Relaxed structures: P-3m1 SrMg2As2(0001) on R-3m Ba2NF(0001)

3 cells of SrMg2As2(0001) on 4 of Ba2NF(0001), with [01-10] along [1-210]; the film is strained by +4.3% and +4.3% in the plane and −2.4% along its normal. The learned potential PET-MAD placed the film on the substrate, for up to three pairs of terminations. DFT then relaxed up to 6 Å on each side of the interface, with the rest of the substrate held and the rest of the film rigid, and the same atoms of each slab alone.

The interface (18 As, 32 Ba, 16 F, 18 Mg, 16 N and 9 Sr atoms), relaxed in r2SCAN+rVV10:
109
Lattice="-7.9535 0 0 3.9768 -6.888 0 0 0 60.48" pbc="T T F"
F -0.02 -4.599 6.811
F -2.008 -1.155 6.811
Ba 1.927 -5.778 8.072
Ba -0.062 -2.334 8.072
Ba -1.95 -5.724 8.165
Ba -3.938 -2.28 8.165
N -2.002 -3.446 9.556
N -3.991 -0.003 9.556
N 3.967 -6.882 9.789
N 1.979 -3.438 9.789
Ba 0.028 -4.571 11.131
Ba -1.96 -1.127 11.131
Ba -4.001 -4.602 11.172
Ba -5.99 -1.158 11.172
F -1.988 -5.74 13.033
F 1.988 -5.74 13.033
F -3.977 -2.296 13.033
F 0 -2.296 13.033
Ba -1.988 -3.444 14.815
Ba 1.988 -3.444 14.815
Ba -3.977 0 14.815
Ba 0 0 14.815
N -3.977 -4.592 16.318
N 0 -4.592 16.318
N -5.965 -1.148 16.318
N -1.988 -1.148 16.318
Ba -1.988 -5.74 17.82
Ba 1.988 -5.74 17.82
Ba -3.977 -2.296 17.82
Ba 0 -2.296 17.82
F -1.988 -3.444 19.602
F 1.988 -3.444 19.602
F -3.977 0 19.602
F 0 0 19.602
Ba -3.977 -4.592 21.385
Ba 0 -4.592 21.385
Ba -5.965 -1.148 21.385
Ba -1.988 -1.148 21.385
N -1.988 -5.74 22.887
N 1.988 -5.74 22.887
N -3.977 -2.296 22.887
N 0 -2.296 22.887
Ba -1.988 -3.444 24.389
Ba 1.988 -3.444 24.389
Ba -3.977 0 24.389
Ba 0 0 24.389
F -3.977 -4.592 26.172
F 0 -4.592 26.172
F -5.965 -1.148 26.172
F -1.988 -1.148 26.172
Ba -1.957 -5.719 27.928
Ba 1.993 -5.737 27.934
Ba -3.964 -2.274 27.928
Ba 0.022 -2.272 28.042
N 0.002 -6.881 29.187
N -3.955 -6.852 29.547
N -5.94 -3.449 29.546
N -1.996 -3.428 29.557
Ba -3.962 -4.58 30.905
Ba 0.049 -4.572 31.01
Ba -5.925 -1.082 30.997
Ba -1.998 -1.145 31.005
F 0.034 -2.251 32.329
F 0.036 -6.845 32.401
Mg 0.049 -2.227 34.232
Mg 0.05 -6.821 34.286
Mg -3.925 -4.519 34.579
As -2.621 -6.797 34.875
As 1.404 -4.518 34.874
As -2.611 -2.255 34.884
Sr 2.687 -6.855 36.828
Sr -1.231 -4.515 36.83
Sr -5.276 -2.191 36.83
As 0.053 -6.814 38.708
As -3.924 -4.518 38.696
As 0.053 -2.222 38.711
Mg -2.599 -6.815 39.487
Mg 1.378 -4.519 39.487
Mg -2.599 -2.223 39.487
Mg 0.052 -6.817 41.379
Mg -3.924 -4.521 41.379
Mg 0.052 -2.225 41.379
As -2.599 -6.816 42.161
As 1.377 -4.52 42.161
As -2.599 -2.224 42.161
Sr 2.704 -6.818 44.041
Sr -1.273 -4.522 44.041
Sr -5.25 -2.226 44.041
As 0.052 -6.815 45.919
As -3.925 -4.519 45.919
As 0.052 -2.223 45.919
Mg -2.599 -6.815 46.7
Mg 1.378 -4.519 46.7
Mg -2.599 -2.223 46.7
Mg 0.052 -6.817 48.592
Mg -3.924 -4.521 48.592
Mg 0.052 -2.225 48.592
As -2.599 -6.816 49.374
As 1.377 -4.52 49.374
As -2.599 -2.224 49.374
Sr 2.707 -6.815 51.227
Sr -1.27 -4.519 51.227
Sr -5.246 -2.223 51.227
As 0.053 -6.817 53.186
As -3.924 -4.521 53.186
As 0.053 -2.225 53.186
Mg -2.599 -6.814 53.693
Mg 1.378 -4.518 53.693
Mg -2.599 -2.222 53.693

The strained slab of P-3m1 SrMg2As2(0001) alone (18 As, 18 Mg and 9 Sr atoms), relaxed in r2SCAN+rVV10:
45
Lattice="-7.9535 0 0 3.9768 -6.888 0 0 0 33.6" pbc="T T F"
Mg 0.078 -6.769 7.144
Mg -3.898 -4.471 7.144
Mg 0.078 -2.177 7.144
As -2.572 -6.768 7.662
As 1.404 -4.473 7.662
As -2.574 -2.177 7.661
Sr 2.735 -6.767 9.614
Sr -1.242 -4.474 9.616
Sr -5.219 -2.176 9.615
As 0.086 -6.769 11.468
As -3.891 -4.473 11.468
As 0.087 -2.177 11.468
Mg -2.564 -6.768 12.251
Mg 1.413 -4.472 12.251
Mg -2.564 -2.176 12.251
Mg 0.087 -6.77 14.143
Mg -3.889 -4.474 14.143
Mg 0.087 -2.178 14.143
As -2.564 -6.769 14.925
As 1.412 -4.473 14.925
As -2.564 -2.177 14.925
Sr 2.739 -6.771 16.805
Sr -1.238 -4.475 16.805
Sr -5.215 -2.179 16.805
As 0.087 -6.768 18.683
As -3.89 -4.472 18.683
As 0.087 -2.176 18.683
Mg -2.564 -6.768 19.463
Mg 1.413 -4.472 19.463
Mg -2.564 -2.176 19.463
Mg 0.087 -6.77 21.356
Mg -3.889 -4.474 21.356
Mg 0.087 -2.178 21.356
As -2.564 -6.769 22.138
As 1.412 -4.473 22.138
As -2.564 -2.177 22.138
Sr 2.742 -6.768 23.991
Sr -1.235 -4.472 23.991
Sr -5.211 -2.176 23.991
As 0.088 -6.771 25.95
As -3.889 -4.474 25.95
As 0.088 -2.179 25.95
Mg -2.564 -6.767 26.456
Mg 1.413 -4.471 26.456
Mg -2.564 -2.175 26.456
